Relaxed structures: P-3m1 PtTe2(0001) on Cmcm Ta3N5(001)

6 cells of PtTe2(0001) on 4 of Ta3N5(001), with [11-20] along [100]; the film is strained by −2.5% and −4.2% in the plane and +5.9% along its normal. The learned potential PET-MAD placed the film on the substrate, for up to three pairs of terminations. DFT then relaxed up to 6 Å on each side of the interface, with the rest of the substrate held and the rest of the film rigid, and the same atoms of each slab alone.

The interface (100 N, 18 Pt, 60 Ta and 36 Te atoms), relaxed in r2SCAN+rVV10:
214
Lattice="3.874 0 0 0 20.4808 0 0 0 56" pbc="T T F"
N 1.934 2.02 7.341
N 3.871 7.14 7.341
N 1.934 12.26 7.341
N 3.871 17.38 7.341
Ta 3.871 1.461 7.606
Ta 1.934 6.581 7.606
Ta 3.871 11.702 7.606
Ta 1.934 16.822 7.606
N 1.935 4.817 8.063
N 3.872 9.937 8.063
N 1.935 15.057 8.063
N 3.872 20.177 8.063
Ta 1.936 3.241 9.166
Ta 3.873 8.361 9.166
Ta 1.936 13.481 9.166
Ta 3.873 18.601 9.166
N 3.873 2.507 9.276
N 1.936 7.627 9.276
N 3.873 12.748 9.276
N 1.936 17.868 9.276
N 1.939 4.658 10.674
N 0.002 9.778 10.674
N 1.939 14.898 10.674
N 0.002 20.018 10.674
N 1.937 1.987 11.078
N 3.873 7.107 11.078
N 1.937 12.227 11.078
N 3.873 17.347 11.078
Ta 0.002 1.381 11.275
Ta 1.94 6.501 11.275
Ta 0.002 11.621 11.275
Ta 1.94 16.741 11.275
Ta 1.937 3.752 12.488
Ta 0 8.872 12.488
Ta 1.937 13.992 12.488
Ta 0 19.112 12.488
N 0 3.158 12.628
N 1.937 8.278 12.628
N 0 13.398 12.628
N 1.937 18.518 12.628
N 0 0.482 13.095
N 1.937 5.602 13.095
N 0 10.722 13.095
N 1.937 15.842 13.095
Ta 0 2.016 14.439
N 1.937 2.694 14.439
Ta 1.937 7.136 14.439
N 0 7.814 14.439
Ta 0 12.257 14.439
N 1.937 12.934 14.439
Ta 1.937 17.377 14.439
N 0 18.054 14.439
N 0 0.482 15.783
N 1.937 5.602 15.783
N 0 10.722 15.783
N 1.937 15.842 15.783
N 0 3.158 16.251
N 1.937 8.278 16.251
N 0 13.398 16.251
N 1.937 18.518 16.251
Ta 1.937 3.752 16.39
Ta 0 8.872 16.39
Ta 1.937 13.992 16.39
Ta 0 19.112 16.39
Ta 0 1.369 17.624
Ta 1.937 6.489 17.624
Ta 0 11.609 17.624
Ta 1.937 16.729 17.624
N 1.937 1.963 17.764
N 0 7.083 17.764
N 1.937 12.203 17.764
N 0 17.323 17.764
N 1.937 4.639 18.231
N 0 9.759 18.231
N 1.937 14.879 18.231
N 0 19.999 18.231
N 0 2.426 19.575
Ta 1.937 3.104 19.575
N 1.937 7.547 19.575
Ta 0 8.224 19.575
N 0 12.667 19.575
Ta 1.937 13.344 19.575
N 1.937 17.787 19.575
Ta 0 18.464 19.575
N 1.937 4.639 20.919
N 0 9.759 20.919
N 1.937 14.879 20.919
N 0 19.999 20.919
N 1.937 1.963 21.387
N 0 7.083 21.387
N 1.937 12.203 21.387
N 0 17.323 21.387
Ta 0 1.369 21.527
Ta 1.937 6.489 21.527
Ta 0 11.609 21.527
Ta 1.937 16.729 21.527
Ta 1.937 3.752 22.76
Ta 0 8.872 22.76
Ta 1.937 13.992 22.76
Ta 0 19.112 22.76
N 0 3.158 22.9
N 1.937 8.278 22.9
N 0 13.398 22.9
N 1.937 18.518 22.9
N 0 0.482 23.367
N 1.937 5.602 23.367
N 0 10.722 23.367
N 1.937 15.842 23.367
Ta 0 2.016 24.711
N 1.937 2.694 24.711
Ta 1.937 7.136 24.711
N 0 7.814 24.711
Ta 0 12.257 24.711
N 1.937 12.934 24.711
Ta 1.937 17.377 24.711
N 0 18.054 24.711
N 0 0.482 26.055
N 1.937 5.602 26.055
N 0 10.722 26.055
N 1.937 15.842 26.055
N 0 3.158 26.523
N 1.937 8.278 26.523
N 0 13.398 26.523
N 1.937 18.518 26.523
Ta 1.937 3.752 26.663
Ta 0 8.872 26.663
Ta 1.937 13.992 26.663
Ta 0 19.112 26.663
Ta 3.854 1.385 27.866
Ta 1.923 6.514 27.87
Ta 0.02 11.625 27.866
Ta 1.951 16.755 27.87
N 1.91 1.973 28.057
N 3.861 7.1 28.07
N 1.964 12.214 28.057
N 0.013 17.34 28.07
N 1.902 4.656 28.476
N 3.857 9.773 28.488
N 1.972 14.896 28.476
N 0.017 20.013 28.488
N 3.802 2.48 29.847
N 0.072 12.721 29.847
Ta 1.865 3.215 29.922
N 1.912 7.606 29.874
Ta 2.009 13.455 29.922
N 1.962 17.847 29.874
Ta 3.861 8.348 29.959
Ta 0.013 18.588 29.959
N 1.924 4.758 31.116
N 1.949 14.998 31.116
N 0.092 9.876 31.169
N 3.782 20.116 31.169
Ta 3.77 1.429 31.549
Ta 0.104 11.669 31.549
Ta 1.911 6.524 31.57
Ta 1.963 16.764 31.57
N 1.821 1.983 31.684
N 3.827 7.106 31.741
N 2.053 12.224 31.684
N 0.047 17.346 31.741
Te 2.856 9.033 34.347
Te 1.018 19.274 34.347
Te 3.112 2.14 34.419
Te 1.151 5.64 34.371
Te 0.763 12.38 34.419
Te 2.723 15.88 34.371
Pt 3.045 4.465 35.801
Pt 0.94 7.88 35.819
Pt 0.83 14.705 35.801
Pt 2.934 18.12 35.819
Pt 1.129 1.019 35.874
Pt 2.745 11.259 35.874
Te 1.114 3.32 37.248
Te 2.889 6.717 37.223
Te 2.76 13.56 37.248
Te 0.985 16.957 37.223
Te 0.809 10.11 37.27
Te 3.066 20.35 37.27
Te 2.905 2.041 40.065
Te 0.968 5.455 40.065
Te 2.905 8.868 40.065
Te 0.968 12.282 40.065
Te 2.905 15.695 40.065
Te 0.968 19.109 40.065
Pt 0.968 0.893 41.505
Pt 2.905 4.306 41.505
Pt 0.968 7.72 41.505
Pt 2.905 11.133 41.505
Pt 0.968 14.547 41.505
Pt 2.905 17.96 41.505
Te 0.969 3.157 42.947
Te 2.906 6.57 42.947
Te 0.969 9.984 42.947
Te 2.906 13.397 42.947
Te 0.969 16.811 42.947
Te 2.906 20.224 42.947
Te 2.903 1.969 45.745
Te 0.966 5.382 45.745
Te 2.903 8.796 45.745
Te 0.966 12.209 45.745
Te 2.903 15.623 45.745
Te 0.966 19.036 45.745
Pt 0.966 0.816 47.177
Pt 2.903 4.229 47.177
Pt 0.966 7.643 47.177
Pt 2.903 11.056 47.177
Pt 0.966 14.47 47.177
Pt 2.903 17.883 47.177
Te 0.968 3.075 48.638
Te 2.905 6.489 48.638
Te 0.968 9.902 48.638
Te 2.905 13.316 48.638
Te 0.968 16.729 48.638
Te 2.905 20.142 48.638

The strained slab of P-3m1 PtTe2(0001) alone (18 Pt and 36 Te atoms), relaxed in r2SCAN+rVV10:
54
Lattice="3.874 0 0 0 20.4808 0 0 0 28" pbc="T T F"
Te 2.909 2.19 6.875
Te 0.972 5.604 6.876
Te 2.909 9.017 6.876
Te 0.972 12.431 6.877
Te 2.909 15.844 6.875
Te 0.972 19.258 6.877
Pt 0.972 1.042 8.327
Pt 2.909 4.454 8.327
Pt 0.973 7.868 8.327
Pt 2.909 11.281 8.327
Pt 0.973 14.695 8.327
Pt 2.909 18.107 8.327
Te 0.973 3.306 9.736
Te 2.909 6.72 9.735
Te 0.972 10.133 9.736
Te 2.91 13.547 9.734
Te 0.972 16.96 9.736
Te 2.909 20.373 9.734
Te 2.909 2.107 12.565
Te 0.972 5.52 12.565
Te 2.909 8.934 12.565
Te 0.972 12.347 12.565
Te 2.909 15.76 12.565
Te 0.972 19.174 12.565
Pt 0.971 0.958 14.005
Pt 2.908 4.372 14.005
Pt 0.971 7.785 14.005
Pt 2.908 11.199 14.005
Pt 0.971 14.612 14.005
Pt 2.908 18.026 14.005
Te 0.973 3.222 15.447
Te 2.91 6.636 15.447
Te 0.973 10.049 15.447
Te 2.91 13.463 15.447
Te 0.973 16.876 15.447
Te 2.91 20.29 15.447
Te 2.906 2.034 18.245
Te 0.969 5.448 18.245
Te 2.906 8.861 18.245
Te 0.969 12.275 18.245
Te 2.906 15.688 18.245
Te 0.969 19.102 18.245
Pt 0.97 0.881 19.677
Pt 2.907 4.295 19.677
Pt 0.97 7.708 19.677
Pt 2.907 11.122 19.677
Pt 0.97 14.535 19.677
Pt 2.907 17.949 19.677
Te 0.971 3.141 21.138
Te 2.908 6.554 21.138
Te 0.971 9.967 21.138
Te 2.908 13.381 21.138
Te 0.971 16.794 21.138
Te 2.908 20.208 21.138
